Relaxed surfaces of Au2InSb (Pm)

Miller indices refer to the conventional cell with roughly a = 4.3 Å, b = 3.8 Å, c = 5.7 Å, beta = 104.7°. A slab's termination, or an adsorbate's site, needn't be the most stable one. Unless it was free, the lattice is the bulk crystal's, which may come from another functional.

A (110) slab (12 Au, 6 In and 6 Sb atoms), relaxed in r2SCAN with the first 8 atoms held:
24
Lattice="5.6095 0 0 0.9783 5.6135 0 0 0 28.8197" pbc="T T F"
Sb 5.611 2.521 12.847
Au 5.638 5.398 12.78
Au 2.764 2.118 13.235
In 2.781 4.978 13.184
Au 4.659 2.488 15.585
Sb 5.611 5.225 15.652
In 1.802 2.068 15.989
Au 2.764 4.822 16.04
Au 6.003 5.586 7.237
Au 3.079 2.119 7.33
Sb 5.946 2.705 7.277
In 3.189 4.983 7.46
Au 5.617 2.713 9.999
Sb 6.429 5.461 10.097
In 2.772 2.261 10.266
Au 3.593 5.025 10.342
Sb 4.628 2.3 18.47
Au 4.624 5.167 18.547
In 1.775 4.723 18.716
Au 1.783 1.859 18.807
Au 3.661 2.297 21.281
Sb 4.637 5.032 21.329
In 0.808 1.742 21.535
Au 1.785 4.485 21.549

A (010) slab (16 Au, 8 In and 8 Sb atoms), relaxed in r2SCAN:
32
Lattice="5.6095 0 0 1.9565 8.083 0 0 0 29.9233" pbc="T T F"
Sb 1.052 2.007 7.08
Au 3.765 1.423 7.303
Au 2.207 8.046 8.691
Au 0.973 3.905 9.012
In 3.754 3.416 9.209
In 4.931 7.639 9.172
Sb 2.019 6.009 10.498
Au 4.818 5.414 10.921
Sb 0.854 1.856 11.233
Au 3.628 1.414 11.262
Au 7.508 7.927 12.928
In 3.695 3.631 13.04
Au 6.534 3.981 13
In 4.653 7.346 12.985
Au 3.716 1.35 14.811
Sb 1.906 5.894 14.797
Sb 0.928 1.852 15.126
Au 4.694 5.391 15.113
In 3.675 3.304 16.938
In 4.673 7.672 16.883
Au 7.512 8.023 16.923
Au 6.53 3.886 16.996
Au 4.606 5.456 18.661
Sb 1.832 5.898 18.69
Au 3.839 1.372 19.003
Sb 1.041 1.967 19.425
In 4.733 7.457 20.715
In 3.953 3.597 20.751
Au 1.951 7.946 20.912
Au 1.229 4.004 21.232
Au 4.743 5.465 22.62
Sb 2.031 6.049 22.843
